Relaxed structures from a DFT study of these cases:
- Al on Cu's site paired with interstitial Cu in CuAl (C2/m)
- interstitial Al in CuAl (C2/m)
- Cu on Al's site in CuAl (C2/m)
- Cu vacancy in CuAl (C2/m)
- Al vacancy in CuAl (C2/m)
- Al on Cu's site in CuAl (C2/m)

They can include metastable forms and reference structures, such as a clean host or a free molecule. Learned potentials proposed many of the starting structures, and made any amorphous part.

A periodic cell (Al51Cu49), relaxed in r2SCAN:
100
Lattice="2.0673 10.164 5.6228 -2.0673 10.164 -5.6228 -11.975 0 -0.0005" pbc="T T T"
Cu -10.205 8.131 -4.335
Cu -5.955 8.131 -4.27
Cu -11.892 10.159 -4.267
Cu -4.259 10.158 -4.332
Cu -10.254 12.218 -4.315
Cu -5.909 12.223 -4.265
Al -2.003 6.106 -3.027
Al -2.003 10.156 -3.028
Al -8 12.198 -3.024
Al -2.006 14.235 -3.034
Al -7.973 8.131 -2.885
Al -10.006 6.105 -2.804
Al -4.029 8.131 -2.824
Al -10.006 10.156 -2.804
Al -4.014 12.194 -2.825
Al -10.028 14.232 -2.799
Al -6.05 6.075 -2.598
Al -12.024 8.131 -2.594
Al -6.05 10.186 -2.598
Al -12.036 12.19 -2.591
Al -6.042 14.228 -2.601
Cu -2.144 4.066 -1.352
Cu -2.143 8.131 -1.363
Cu -2.144 12.195 -1.352
Cu -8.133 14.203 -1.36
Cu -2.15 16.266 -1.357
Cu -9.782 4.067 -1.282
Cu -8.133 6.093 -1.328
Cu -3.795 6.1 -1.301
Cu -8.134 10.169 -1.328
Cu -3.795 10.162 -1.302
Cu -9.782 12.195 -1.282
Cu -3.788 14.207 -1.31
Cu -9.784 16.267 -1.293
Cu -9.795 8.131 -1.246
Al -7.514 0.079 -0.017
Al -4.461 0.078 0.016
Al -10.526 2.03 0.028
Cu -5.987 2.038 -0.001
Al -1.449 2.03 -0.03
Al -7.435 4.069 -0.01
Al -4.539 4.069 0.009
Cu 0 4.066 -0.001
Al -10.53 6.096 0.035
Cu -5.987 6.097 -0.001
Al -1.445 6.096 -0.037
Al -7.435 8.131 0.008
Al -4.54 8.131 -0.01
Cu 0 8.131 0
Al -10.53 10.165 0.035
Cu -5.987 10.165 -0.001
Al -1.445 10.165 -0.036
Al -7.435 12.193 -0.011
Al -4.539 12.192 0.009
Cu 0 12.195 -0.001
Al -10.526 14.231 0.028
Cu -5.987 14.223 -0.001
Al -1.448 14.231 -0.03
Al -7.515 16.183 -0.017
Al -4.46 16.183 0.015
Cu 0 16.265 0
Al -10.522 18.295 0.031
Al -5.988 18.294 0
Al -1.454 18.295 -0.033
Cu 0 20.324 0
Cu -2.181 8.131 1.245
Cu -9.831 4.066 1.349
Cu -2.193 4.067 1.28
Cu -8.18 6.1 1.3
Cu -3.842 6.093 1.327
Cu -8.18 10.162 1.3
Cu -3.841 10.169 1.327
Cu -9.831 12.196 1.349
Cu -2.193 12.195 1.28
Cu -8.187 14.207 1.308
Cu -2.191 16.267 1.291
Cu -9.832 8.131 1.362
Cu -3.841 14.203 1.358
Cu -9.825 16.267 1.356
Al -5.925 6.075 2.597
Al 0.049 8.131 2.593
Al -5.925 10.186 2.597
Al 0.062 12.191 2.589
Al -5.933 14.228 2.599
Al -1.968 6.105 2.802
Al -7.947 8.131 2.822
Al -1.969 10.156 2.803
Al -7.961 12.194 2.823
Al -1.946 14.232 2.797
Al -4.002 8.131 2.885
Al -9.972 6.105 3.026
Al -9.972 10.156 3.026
Al -3.975 12.198 3.021
Al -9.969 14.235 3.032
Cu -6.021 8.131 4.27
Cu -1.771 8.131 4.334
Cu -7.717 10.159 4.33
Cu -0.083 10.159 4.266
Cu -6.066 12.223 4.263
Cu -1.72 12.218 4.313

A periodic cell (Al51Cu49), relaxed in r2SCAN:
100
Lattice="2.0673 10.164 5.6228 -2.0673 10.164 -5.6228 -11.975 0 -0.0005" pbc="T T T"
Al -6.607 10.162 -5.605
Cu -2.069 10.16 -5.621
Cu -10.252 12.201 -4.357
Cu -10.238 8.131 -4.344
Cu -5.884 8.131 -4.296
Cu -11.9 10.162 -4.275
Cu -4.26 10.163 -4.334
Cu -5.915 12.19 -4.273
Al -7.966 8.131 -3.108
Al -2.013 6.081 -3.029
Al -2.013 10.182 -3.029
Al -7.998 12.206 -3.026
Al -2.014 14.229 -3.022
Al -10.007 6.062 -2.845
Al -4.019 8.131 -2.813
Al -10.007 10.2 -2.844
Al -4.032 12.2 -2.81
Al -10.008 14.226 -2.815
Al -12.07 8.132 -2.658
Al -6.045 6.095 -2.602
Al -6.045 10.167 -2.602
Al -12.031 12.202 -2.592
Al -6.047 14.235 -2.598
Cu -8.143 6.144 -1.355
Cu -8.143 10.119 -1.354
Cu -8.132 14.224 -1.358
Cu -9.776 4.076 -1.267
Cu -2.149 4.064 -1.349
Cu -3.788 6.098 -1.29
Cu -2.135 8.131 -1.349
Cu -3.788 10.164 -1.29
Cu -9.776 12.186 -1.267
Cu -2.149 12.199 -1.349
Cu -3.795 14.233 -1.287
Cu -9.777 16.258 -1.283
Cu -2.148 16.263 -1.347
Al -9.746 8.132 -1.178
Al -10.53 2.026 0.017
Cu -5.988 2.029 -0.002
Al -1.461 2.023 -0.019
Cu -0.017 4.031 0.004
Al -7.433 4.069 -0.034
Al -4.535 4.058 0.021
Cu -5.977 6.081 -0.01
Al -1.458 6.092 -0.021
Cu -11.954 8.131 -0.027
Al -4.51 8.131 0.018
Cu -5.976 10.18 -0.01
Al -1.458 10.17 -0.022
Al -7.432 12.193 -0.034
Al -4.535 12.204 0.021
Cu -0.017 12.231 0.003
Al -10.53 14.237 0.017
Cu -5.988 14.233 -0.001
Al -1.461 14.239 -0.019
Al -7.433 16.262 -0.046
Al -4.539 16.264 0.018
Cu -0.002 16.266 0.002
Al -10.527 18.295 0.013
Cu -5.984 18.295 -0.033
Al -1.447 18.295 -0.026
Al -10.594 6.02 0.129
Al -7.307 8.131 0.062
Al -10.594 10.243 0.129
Cu -2.202 4.061 1.288
Cu -8.197 6.099 1.269
Cu -3.841 6.096 1.348
Cu -2.188 8.131 1.282
Cu -8.197 10.162 1.27
Cu -3.841 10.166 1.348
Cu -2.203 12.201 1.288
Cu -8.185 14.225 1.266
Cu -3.847 14.236 1.35
Cu -9.833 16.264 1.349
Cu -2.192 16.264 1.29
Cu -9.83 4.037 1.371
Cu -9.847 8.131 1.365
Cu -9.83 12.226 1.37
Al -5.937 6.104 2.585
Al 0.053 8.131 2.611
Al -5.937 10.158 2.585
Al 0.053 12.197 2.6
Al -5.93 14.22 2.597
Al -1.96 6.102 2.81
Al -7.96 8.131 2.824
Al -1.961 10.161 2.81
Al -7.94 12.2 2.808
Al -1.965 14.227 2.813
Al -9.96 6.09 3.046
Al -3.979 8.131 3.014
Al -9.96 10.172 3.046
Al -3.98 12.191 3.025
Al -9.964 14.224 3.031
Cu -6.067 8.131 4.267
Cu -1.724 8.131 4.332
Cu -7.71 10.168 4.338
Cu -0.081 10.163 4.276
Cu -6.064 12.202 4.264
Cu -1.728 12.193 4.336
Al -5.366 10.164 5.577

A periodic cell (Al51Cu49), relaxed in r2SCAN:
100
Lattice="2.0673 10.164 5.6228 -2.0673 10.164 -5.6228 -11.975 0 -0.0005" pbc="T T T"
Al -5.904 8.13 -4.375
Cu -4.297 10.126 -4.352
Cu -10.24 8.13 -4.333
Cu -11.895 10.162 -4.27
Cu -10.256 12.198 -4.336
Cu -5.919 12.179 -4.282
Al -2.002 6.085 -3.023
Al -8.037 8.131 -2.951
Al -2.002 10.175 -3.023
Al -8.007 12.203 -3.028
Al -2.002 14.224 -3.036
Al -10.026 6.093 -2.798
Al -3.947 8.13 -2.789
Al -10.027 10.168 -2.797
Al -4.021 12.186 -2.831
Al -10.015 14.231 -2.805
Al -12.029 8.13 -2.597
Al -12.027 12.202 -2.592
Al -6.044 14.225 -2.601
Al -6.04 6.04 -2.545
Al -6.04 10.22 -2.545
Cu -2.143 4.069 -1.357
Cu -2.143 12.192 -1.357
Cu -8.131 14.225 -1.351
Cu -2.148 16.258 -1.351
Cu -9.778 4.067 -1.278
Cu -8.138 6.101 -1.339
Cu -3.785 6.099 -1.276
Cu -9.795 8.131 -1.256
Cu -2.118 8.13 -1.326
Cu -8.138 10.16 -1.339
Cu -3.786 10.161 -1.277
Cu -9.778 12.194 -1.277
Cu -3.785 14.196 -1.315
Cu -9.773 16.259 -1.28
Al -4.6 16.179 -0.117
Al -1.352 18.294 -0.095
Cu -11.97 0.011 0.006
Al -10.524 2.035 0.027
Al -1.45 2.031 -0.026
Cu -6.004 2.069 0
Cu -11.974 4.063 -0.002
Al -7.448 4.075 -0.018
Al -4.542 4.07 0.018
Al -10.529 6.095 0.038
Cu -5.989 6.102 0.02
Al -1.439 6.093 -0.025
Cu -11.971 8.13 0.005
Al -7.436 8.131 -0.001
Al -4.545 8.13 0.026
Al -10.529 10.166 0.038
Cu -5.989 10.159 0.02
Al -1.439 10.168 -0.025
Cu -11.974 12.198 -0.002
Al -7.448 12.186 -0.018
Al -4.541 12.19 0.018
Al -10.524 14.226 0.027
Cu -6.004 14.192 0
Al -1.45 14.23 -0.026
Cu -11.97 16.249 0.006
Al -7.443 16.255 -0.012
Al -10.505 18.294 0.026
Cu -5.97 18.294 0.026
Cu -2.2 4.055 1.274
Cu -8.183 6.1 1.296
Cu -2.196 8.13 1.284
Cu -8.183 10.161 1.296
Cu -2.2 12.206 1.275
Cu -8.189 14.227 1.287
Cu -3.851 14.245 1.34
Cu -2.23 16.298 1.271
Cu -9.827 4.067 1.353
Cu -3.844 6.095 1.35
Cu -9.824 8.13 1.357
Cu -3.844 10.166 1.351
Cu -9.827 12.194 1.353
Cu -9.828 16.263 1.352
Al -5.927 6.096 2.606
Al 0.061 8.13 2.582
Al -5.926 10.164 2.607
Al 0.065 12.201 2.587
Al -5.939 14.222 2.595
Al -1.935 6.089 2.773
Al -7.945 8.13 2.822
Al -1.935 10.172 2.774
Al -7.948 12.194 2.818
Al -1.953 14.239 2.792
Al -9.964 6.099 3.034
Al -3.977 8.13 3.021
Al -9.964 10.162 3.034
Al -3.977 12.2 3.023
Al -9.959 14.223 3.031
Cu -6.058 8.13 4.28
Cu -1.725 8.13 4.316
Cu -7.705 10.165 4.343
Cu -0.081 10.166 4.272
Cu -6.063 12.199 4.272
Cu -1.718 12.229 4.309
Al -2.532 10.245 5.507
Al -5.375 10.17 5.612

A periodic cell (Al49Cu51), relaxed in r2SCAN:
100
Lattice="2.0673 10.164 5.6228 -2.0673 10.164 -5.6228 -11.975 0 -0.0005" pbc="T T T"
Al -6.607 10.164 -5.598
Cu -10.262 8.131 -4.349
Cu -5.907 8.131 -4.3
Cu -11.911 10.162 -4.262
Cu -4.28 10.181 -4.341
Cu -10.251 12.195 -4.341
Cu -5.906 12.198 -4.281
Al -2.06 6.19 -3.042
Al -8.004 8.131 -3.05
Al -2.061 10.072 -3.042
Al -7.984 12.173 -3.025
Al -2.01 14.224 -3.026
Al -10.014 6.102 -2.812
Cu -4.026 8.131 -2.812
Al -10.014 10.16 -2.812
Al -4.027 12.19 -2.812
Al -10.014 14.223 -2.812
Al -5.992 6.19 -2.582
Al -12.024 8.131 -2.575
Al -5.993 10.072 -2.582
Al -12.044 12.173 -2.6
Al -6.044 14.224 -2.598
Cu -8.117 6.1 -1.362
Cu -8.117 10.162 -1.362
Cu -8.133 14.23 -1.35
Cu -9.777 4.066 -1.284
Cu -2.147 4.064 -1.343
Cu -3.773 6.081 -1.283
Cu -9.766 8.131 -1.275
Cu -2.146 8.131 -1.324
Cu -3.774 10.181 -1.283
Cu -9.777 12.195 -1.284
Cu -2.147 12.198 -1.343
Cu -3.792 14.235 -1.288
Cu -9.779 16.261 -1.278
Cu -2.144 16.275 -1.338
Al -4.518 8.131 -0.09
Al -10.527 2.032 0.027
Cu -5.987 2.036 0
Al -1.451 2.03 -0.019
Cu -11.974 4.062 -0.001
Al -7.434 4.066 -0.029
Al -4.534 4.068 0.018
Al -10.526 6.097 0.021
Cu -5.983 6.101 0.001
Al -1.446 6.098 -0.026
Al -7.427 8.131 -0.029
Cu 0.004 8.131 0.008
Al -10.526 10.165 0.021
Cu -5.983 10.161 0.001
Al -1.446 10.163 -0.026
Cu -11.974 12.2 -0.002
Al -7.434 12.196 -0.029
Al -4.534 12.194 0.018
Al -10.527 14.23 0.027
Cu -5.987 14.226 0
Al -1.452 14.232 -0.019
Al -7.435 16.261 -0.022
Al -4.54 16.263 0.025
Cu -0.003 16.265 -0.002
Al -10.534 18.295 0.027
Cu -5.99 18.295 -0.01
Al -1.468 18.295 0.089
Cu -9.828 4.066 1.349
Cu -2.194 4.071 1.287
Cu -8.182 6.097 1.276
Cu -3.842 6.111 1.337
Cu -9.828 8.131 1.349
Cu -2.196 8.131 1.288
Cu -8.182 10.165 1.276
Cu -3.842 10.151 1.337
Cu -9.828 12.196 1.349
Cu -2.194 12.191 1.287
Cu -8.184 14.23 1.282
Cu -3.839 14.228 1.342
Cu -2.212 16.245 1.282
Cu -9.844 16.264 1.36
Al -5.931 6.095 2.592
Al 0.066 8.131 2.609
Al -5.931 10.167 2.591
Al 0.058 12.202 2.597
Al -5.917 14.253 2.598
Al -1.959 6.1 2.811
Al -7.947 8.131 2.811
Al -1.959 10.163 2.811
Al -7.947 12.204 2.811
Al -1.959 14.236 2.811
Al -9.963 6.095 3.03
Al -3.984 8.131 3.012
Al -9.962 10.167 3.03
Al -3.976 12.202 3.025
Al -9.977 14.253 3.023
Cu -6.066 8.131 4.272
Cu -1.722 8.131 4.334
Cu -7.711 10.165 4.345
Cu -0.077 10.151 4.285
Cu -6.065 12.196 4.272
Cu -1.725 12.191 4.334
Al -5.368 10.165 5.601
Cu 2.064 10.161 5.62

A periodic cell (Al49Cu51), relaxed in r2SCAN:
100
Lattice="2.0673 10.164 5.6228 -2.0673 10.164 -5.6228 -11.975 0 -0.0005" pbc="T T T"
Al -6.615 10.158 -5.591
Cu -10.273 8.132 -4.386
Cu -5.899 8.132 -4.308
Cu -11.882 10.165 -4.265
Cu -4.266 10.171 -4.328
Cu -10.24 12.183 -4.324
Cu -5.911 12.191 -4.278
Al -2.009 6.102 -3.033
Cu -7.998 8.133 -2.96
Al -2.009 10.161 -3.033
Al -7.983 12.203 -3.014
Al -2.008 14.215 -3.029
Al -9.909 6.169 -2.866
Al -9.909 10.095 -2.867
Al -4.033 8.132 -2.818
Al -4.052 12.186 -2.797
Al -10.018 14.228 -2.809
Al -6.123 6.208 -2.62
Al -12.01 8.132 -2.593
Al -6.124 10.056 -2.621
Al -12.022 12.169 -2.593
Al -6.044 14.232 -2.594
Cu -2.147 4.063 -1.354
Cu -2.145 8.132 -1.359
Cu -2.147 12.2 -1.354
Cu -9.786 4.066 -1.301
Cu -8.152 6.05 -1.291
Cu -3.804 6.101 -1.297
Cu -9.782 8.132 -1.27
Cu -8.153 10.213 -1.291
Cu -3.804 10.163 -1.297
Cu -9.787 12.198 -1.301
Cu -8.134 14.231 -1.343
Cu -3.792 14.234 -1.282
Cu -9.779 16.266 -1.287
Cu -2.145 16.263 -1.346
Al -7.432 8.132 -0.131
Al -10.518 2.031 0.026
Cu -5.986 2.03 0.004
Al -1.448 2.032 -0.018
Al -7.429 4.053 -0.002
Al -4.536 4.065 0.027
Cu 0 4.064 0
Al -10.53 6.099 0
Cu -5.985 6.096 -0.005
Al -1.454 6.097 -0.03
Al -4.543 8.132 0.017
Cu -0.004 8.132 -0.003
Al -10.53 10.165 0
Cu -5.985 10.168 -0.006
Al -1.454 10.166 -0.03
Al -7.43 12.21 -0.002
Al -4.536 12.198 0.027
Cu -0.001 12.199 -0.001
Al -10.518 14.232 0.026
Cu -5.986 14.233 0.003
Al -1.448 14.232 -0.018
Cu -11.971 16.262 -0.003
Al -7.43 16.269 -0.045
Al -4.548 16.27 0.033
Al -10.526 18.296 0.021
Cu -5.988 18.296 0.006
Al -1.452 18.296 -0.015
Cu -9.825 4.069 1.339
Cu -2.196 4.063 1.284
Cu -8.18 6.109 1.284
Cu -3.84 6.098 1.344
Cu -9.828 8.132 1.339
Cu -2.197 8.132 1.278
Cu -8.18 10.154 1.283
Cu -3.84 10.165 1.343
Cu -9.826 12.195 1.339
Cu -2.196 12.2 1.284
Cu -8.172 14.244 1.298
Cu -3.843 14.236 1.345
Cu -2.199 16.257 1.294
Cu -9.815 16.263 1.358
Al -5.929 6.095 2.59
Al 0.059 8.132 2.591
Al -5.929 10.168 2.59
Al 0.059 12.212 2.593
Al -5.915 14.226 2.609
Al -1.959 6.097 2.809
Al -7.933 8.132 2.789
Al -1.959 10.167 2.809
Al -7.951 12.199 2.813
Al -1.984 14.241 2.826
Al -9.966 6.097 3.022
Al -3.974 8.132 3.028
Al -9.966 10.166 3.022
Al -3.977 12.195 3.029
Al -9.954 14.258 3.03
Cu -6.064 8.132 4.26
Cu -1.725 8.132 4.332
Cu -7.712 10.162 4.336
Cu -0.078 10.165 4.277
Cu -6.067 12.197 4.28
Cu -1.725 12.194 4.341
Cu -9.904 10.165 5.619
Al -5.363 10.159 5.578

A periodic cell (Al49Cu51), relaxed in r2SCAN:
100
Lattice="2.0673 10.164 5.6228 -2.0673 10.164 -5.6228 -11.975 0 -0.0005" pbc="T T T"
Al -6.608 10.163 -5.594
Cu -10.246 8.132 -4.338
Cu -5.912 8.131 -4.27
Cu -11.893 10.159 -4.28
Cu -4.265 10.162 -4.342
Cu -10.251 12.193 -4.34
Cu -5.908 12.193 -4.271
Al -2.013 6.102 -3.032
Al -7.968 8.132 -2.955
Al -2.013 10.16 -3.032
Al -7.997 12.184 -3.024
Al -2.008 14.232 -3.029
Al -10.004 6.108 -2.812
Al -4.034 8.132 -2.802
Al -10.004 10.155 -2.811
Al -4.026 12.191 -2.807
Al -10.014 14.232 -2.823
Al -6.042 6.105 -2.571
Al -12.026 8.131 -2.594
Al -6.042 10.158 -2.57
Al -12.033 12.194 -2.601
Al -6.04 14.226 -2.595
Cu -2.144 8.131 -1.351
Cu -8.133 14.233 -1.351
Cu -2.141 16.264 -1.356
Cu -9.783 4.062 -1.293
Cu -2.143 4.065 -1.35
Cu -8.137 6.105 -1.33
Cu -3.789 6.108 -1.27
Cu -9.783 8.132 -1.269
Cu -8.138 10.158 -1.329
Cu -3.788 10.155 -1.27
Cu -9.784 12.201 -1.293
Cu -2.143 12.198 -1.349
Cu -3.79 14.23 -1.281
Cu -9.774 16.271 -1.311
Al -10.521 2.026 0.012
Cu -5.987 2.031 0.002
Al -1.446 2.029 -0.026
Cu -11.974 4.065 -0.004
Al -7.442 4.063 -0.032
Al -4.535 4.065 0.027
Al -10.518 6.099 0.016
Cu -5.992 6.07 0.006
Al -1.449 6.097 -0.021
Cu -7.436 8.132 0.033
Al -4.644 8.132 0.029
Cu -0.007 8.131 0
Al -10.519 10.164 0.017
Cu -5.992 10.192 0.006
Al -1.45 10.166 -0.021
Cu -11.975 12.198 -0.004
Al -7.442 12.2 -0.031
Al -4.536 12.197 0.027
Al -10.521 14.237 0.012
Cu -5.987 14.232 0.002
Al -1.446 14.233 -0.026
Cu -11.969 16.267 -0.011
Al -7.44 16.266 -0.024
Al -4.541 16.264 0.028
Al -10.511 18.296 -0.014
Cu -5.989 18.295 0.016
Al -1.448 18.295 -0.023
Cu -9.833 4.059 1.339
Cu -2.192 4.06 1.284
Cu -8.194 6.081 1.267
Cu -3.836 6.103 1.342
Cu -9.834 8.131 1.334
Cu -2.215 8.131 1.264
Cu -8.194 10.182 1.268
Cu -3.836 10.16 1.342
Cu -9.834 12.204 1.339
Cu -2.192 12.203 1.284
Cu -8.183 14.235 1.282
Cu -9.826 16.268 1.343
Cu -2.198 16.264 1.281
Cu -3.841 14.234 1.351
Al -5.925 6.083 2.576
Al 0.05 8.132 2.584
Al -5.925 10.18 2.577
Al 0.059 12.195 2.594
Al -5.929 14.242 2.599
Al -7.862 8.131 2.686
Al -1.963 6.101 2.811
Al -1.963 10.161 2.811
Al -7.947 12.196 2.8
Al -1.959 14.235 2.816
Al -9.955 6.118 3.017
Al -3.978 8.132 3.029
Al -9.955 10.145 3.017
Al -3.973 12.2 3.028
Al -9.965 14.233 3.022
Cu -6.069 8.131 4.27
Cu -1.722 8.131 4.349
Cu -7.707 10.156 4.311
Cu -0.074 10.163 4.267
Cu -6.066 12.194 4.272
Cu -1.723 12.196 4.343
Cu -9.902 10.16 5.612
Al -5.373 10.161 5.599

A periodic cell (Al51Cu50), relaxed in r2SCAN:
101
Lattice="2.0673 10.164 5.6228 -2.0673 10.164 -5.6228 -11.975 0 -0.0005" pbc="T T T"
Al -9.499 10.162 -5.608
Al -5.934 8.057 -4.363
Cu -4.299 10.117 -4.359
Cu -10.256 8.148 -4.336
Cu -11.911 10.17 -4.269
Cu -10.257 12.197 -4.34
Cu -5.92 12.174 -4.277
Al -1.991 14.204 -3.053
Al -2.003 6.086 -3.029
Al -2.013 10.172 -3.026
Al -8.003 12.208 -3.023
Al -8.059 8.303 -2.907
Al -10.056 6.097 -2.775
Al -3.964 8.12 -2.789
Al -10.06 10.187 -2.776
Al -4.021 12.171 -2.84
Al -10.017 14.223 -2.808
Al -12.032 8.134 -2.599
Al -12.029 12.204 -2.596
Al -6.03 14.248 -2.598
Al -6.034 10.201 -2.55
Al -5.919 6.003 -2.425
Cu -2.138 4.059 -1.359
Cu -8.126 6.111 -1.354
Cu -2.144 12.181 -1.361
Cu -8.126 14.216 -1.361
Cu -2.133 16.259 -1.372
Cu -9.785 4.062 -1.265
Cu -2.121 8.136 -1.334
Cu -8.142 10.206 -1.317
Cu -3.793 10.159 -1.275
Cu -9.777 12.204 -1.266
Cu -3.767 14.157 -1.35
Cu -9.805 16.262 -1.315
Cu -3.735 6.097 -1.231
Cu -9.809 8.14 -1.239
Al -4.513 16.186 -0.359
Al -1.413 6.092 -0.06
Al -7.567 16.26 -0.078
Al -1.365 18.291 -0.087
Cu -11.974 0.005 0
Al -10.532 2.031 0.034
Al -1.449 2.025 -0.023
Cu -5.999 2.055 0.013
Cu -11.973 4.057 -0.006
Al -7.448 4.073 -0.022
Al -4.548 4.064 0.014
Al -10.52 6.096 0.035
Cu -5.995 6.104 0.045
Al -7.439 8.139 -0.003
Al -4.552 8.136 0.027
Cu 0.002 8.135 0.006
Al -10.542 10.173 0.048
Cu -5.986 10.173 0.026
Al -1.441 10.169 -0.026
Al -7.428 12.207 0.013
Al -4.54 12.206 0.034
Cu -0.004 12.205 -0.006
Al -10.523 14.23 0.027
Cu -6 14.239 0.01
Al -1.458 14.233 -0.035
Cu -11.966 16.251 -0.006
Al -10.505 18.293 0.024
Cu -5.979 18.28 0.006
Cu -2.202 4.049 1.261
Cu -9.821 4.067 1.347
Cu -8.182 6.101 1.305
Cu -3.844 6.092 1.349
Cu -2.198 8.134 1.268
Cu -8.185 10.169 1.292
Cu -2.2 12.205 1.267
Cu -8.201 14.218 1.287
Cu -3.861 14.29 1.341
Cu -9.836 16.265 1.35
Cu -2.197 16.29 1.264
Cu -9.821 8.133 1.353
Cu -3.843 10.171 1.352
Cu -9.839 12.19 1.355
Cu -5.76 16.291 1.651
Al -5.927 6.096 2.603
Al 0.071 8.149 2.572
Al -5.924 10.162 2.605
Al 0.059 12.193 2.588
Al -5.942 14.064 2.643
Al -1.869 6.09 2.683
Al -7.949 8.14 2.817
Al -1.936 10.175 2.773
Al -7.976 12.183 2.839
Al -1.94 14.23 2.783
Al -9.97 6.099 3.014
Al -3.966 8.106 3.016
Al -9.963 10.16 3.031
Al -3.956 12.188 3.035
Al -9.96 14.222 3.028
Cu -6.057 8.147 4.263
Cu -1.708 8.155 4.297
Cu -0.08 10.17 4.27
Cu -6.061 12.169 4.285
Cu -1.718 12.222 4.317
Cu -7.703 10.162 4.351
Al -2.515 10.226 5.537

A periodic cell (Al51Cu50), relaxed in r2SCAN:
101
Lattice="2.0673 10.164 5.6228 -2.0673 10.164 -5.6228 -11.975 0 -0.0005" pbc="T T T"
Al -6.598 10.172 -5.596
Cu -2.07 10.171 -5.615
Cu -10.316 8.131 -4.405
Cu -4.253 10.179 -4.356
Cu -10.254 12.2 -4.352
Cu -11.897 10.173 -4.279
Cu -5.909 12.27 -4.317
Cu -5.92 8.13 -4.201
Al -8.168 8.132 -3.198
Al -8.039 12.249 -3.061
Al -1.983 6.058 -3.014
Al -3.831 8.131 -2.96
Al -1.983 10.203 -3.014
Al -2.005 14.239 -3.024
Al -3.974 12.23 -2.858
Al -10.029 6.089 -2.804
Al -10.029 10.173 -2.804
Al -10.026 14.22 -2.79
Al -6.043 5.793 -2.678
Al -6.042 10.47 -2.677
Al -12.03 8.131 -2.605
Al -12.018 12.214 -2.592
Al -6.044 14.23 -2.598
Al -6.096 8.131 -1.637
Cu -2.131 4.068 -1.353
Cu -8.088 6.167 -1.392
Cu -8.088 10.096 -1.392
Cu -2.131 12.193 -1.353
Cu -8.132 14.22 -1.35
Cu -9.771 4.077 -1.267
Cu -3.815 6.12 -1.328
Cu -9.811 8.131 -1.293
Cu -2.112 8.131 -1.341
Cu -3.815 10.142 -1.328
Cu -9.771 12.185 -1.267
Cu -3.787 14.218 -1.283
Cu -2.156 16.249 -1.333
Cu -9.776 16.256 -1.265
Al -1.459 18.295 -0.073
Al -10.53 2.04 0.024
Al -1.431 2.047 -0.04
Cu -5.991 2.057 -0.02
Cu -11.968 4.081 0.005
Al -7.438 4.093 -0.033
Al -4.564 4.102 -0.039
Al -10.509 6.109 0.034
Al -1.46 6.106 -0.021
Cu -5.994 6.191 0.001
Cu 0.003 8.131 0.01
Cu -5.994 10.071 0.001
Al -10.508 10.153 0.035
Al -1.459 10.156 -0.021
Cu -11.968 12.181 0.005
Al -7.438 12.169 -0.032
Al -4.563 12.16 -0.038
Al -10.53 14.222 0.025
Cu -5.99 14.204 -0.02
Al -1.431 14.215 -0.039
Al -7.42 16.252 -0.021
Al -4.53 16.254 0.027
Cu -0.002 16.254 0.008
Al -10.562 18.295 0.047
Cu -5.973 18.295 -0.034
Al -7.716 8.131 0.246
Al -4.274 8.13 0.166
Cu -2.199 4.08 1.263
Cu -8.192 6.052 1.343
Cu -8.192 10.209 1.345
Cu -2.199 12.182 1.263
Cu -8.186 14.226 1.272
Cu -3.841 14.155 1.306
Cu -2.185 16.247 1.268
Cu -9.83 16.253 1.344
Cu -9.828 4.063 1.355
Cu -3.849 6.066 1.373
Cu -9.884 8.131 1.418
Cu -2.119 8.131 1.366
Cu -3.849 10.195 1.372
Cu -9.828 12.199 1.355
Al -5.94 6.114 2.61
Al 0.056 8.131 2.642
Al -5.939 10.147 2.61
Al 0.062 12.187 2.598
Al -5.971 14.177 2.563
Al -1.951 6.079 2.818
Al -1.951 10.183 2.818
Al -7.958 12.206 2.833
Al -1.908 14.196 2.765
Al -8.008 8.131 2.907
Al -3.976 8.131 3.039
Al -3.976 12.196 3.025
Al -9.951 14.212 3.031
Al -9.982 6.083 3.056
Al -9.982 10.179 3.056
Cu -6.063 8.131 4.276
Cu -1.734 8.131 4.327
Cu -0.089 10.176 4.29
Cu -6.064 12.205 4.272
Cu -1.72 12.208 4.339
Cu -7.709 10.169 4.357
Al -5.353 10.173 5.602
